Relaxed structures: P-3m1 SnSe2(0001) on I41/amd ZrSiO4(100)

6 cells of SnSe2(0001) on 2 of ZrSiO4(100), with [1-100] along [010]; the film is strained by +4.1% and −0.5% in the plane and −1.4% along its normal. The learned potential PET-MAD placed the film on the substrate, for up to three pairs of terminations. DFT then relaxed up to 6 Å on each side of the interface, with the rest of the substrate held and the rest of the film rigid, and the same atoms of each slab alone.

The strained slab of P-3m1 SnSe2(0001) alone (48 Se and 24 Sn atoms), relaxed in r2SCAN+rVV10:
72
Lattice="0 6.6055 0 -11.9793 0 0 0 0 34.56" pbc="T T F"
Se -8.71 1.658 6.581
Se -4.717 1.658 6.581
Se -0.724 1.658 6.581
Se -10.707 4.96 6.581
Se -6.714 4.961 6.581
Se -2.721 4.96 6.581
Sn -10.706 2.765 8.125
Sn -6.713 2.765 8.125
Sn -2.72 2.765 8.125
Sn -8.71 6.067 8.125
Sn -4.716 6.068 8.125
Sn -0.723 6.068 8.125
Se -10.706 0.568 9.679
Se -6.713 0.569 9.678
Se -2.72 0.568 9.679
Se -8.71 3.871 9.678
Se -4.716 3.872 9.678
Se -0.723 3.871 9.678
Se -8.714 1.671 12.661
Se -4.721 1.671 12.661
Se -0.728 1.671 12.661
Se -10.71 4.974 12.661
Se -6.717 4.974 12.661
Se -2.724 4.974 12.661
Sn -10.71 2.778 14.214
Sn -6.717 2.778 14.214
Sn -2.724 2.778 14.214
Sn -8.714 6.081 14.214
Sn -4.721 6.081 14.214
Sn -0.728 6.081 14.214
Se -10.711 0.582 15.769
Se -6.718 0.582 15.769
Se -2.725 0.582 15.769
Se -8.715 3.884 15.769
Se -4.721 3.884 15.769
Se -0.728 3.884 15.769
Se -8.714 1.671 18.792
Se -4.721 1.671 18.792
Se -0.728 1.671 18.792
Se -10.71 4.974 18.792
Se -6.717 4.974 18.792
Se -2.724 4.974 18.792
Sn -10.71 2.778 20.345
Sn -6.717 2.778 20.345
Sn -2.724 2.778 20.345
Sn -8.714 6.081 20.345
Sn -4.721 6.081 20.345
Sn -0.728 6.081 20.345
Se -10.711 0.582 21.899
Se -6.718 0.582 21.899
Se -2.725 0.582 21.899
Se -8.715 3.884 21.899
Se -4.721 3.884 21.899
Se -0.728 3.884 21.899
Se -8.709 1.685 24.885
Se -4.716 1.685 24.885
Se -0.723 1.685 24.885
Se -10.705 4.987 24.885
Se -6.712 4.987 24.885
Se -2.719 4.987 24.885
Sn -10.704 2.791 26.436
Sn -6.71 2.791 26.436
Sn -2.717 2.791 26.436
Sn -8.707 6.094 26.436
Sn -4.714 6.094 26.436
Sn -0.721 6.094 26.436
Se -10.706 0.597 27.979
Se -6.713 0.597 27.979
Se -2.72 0.597 27.979
Se -8.709 3.9 27.979
Se -4.716 3.9 27.979
Se -0.723 3.9 27.979
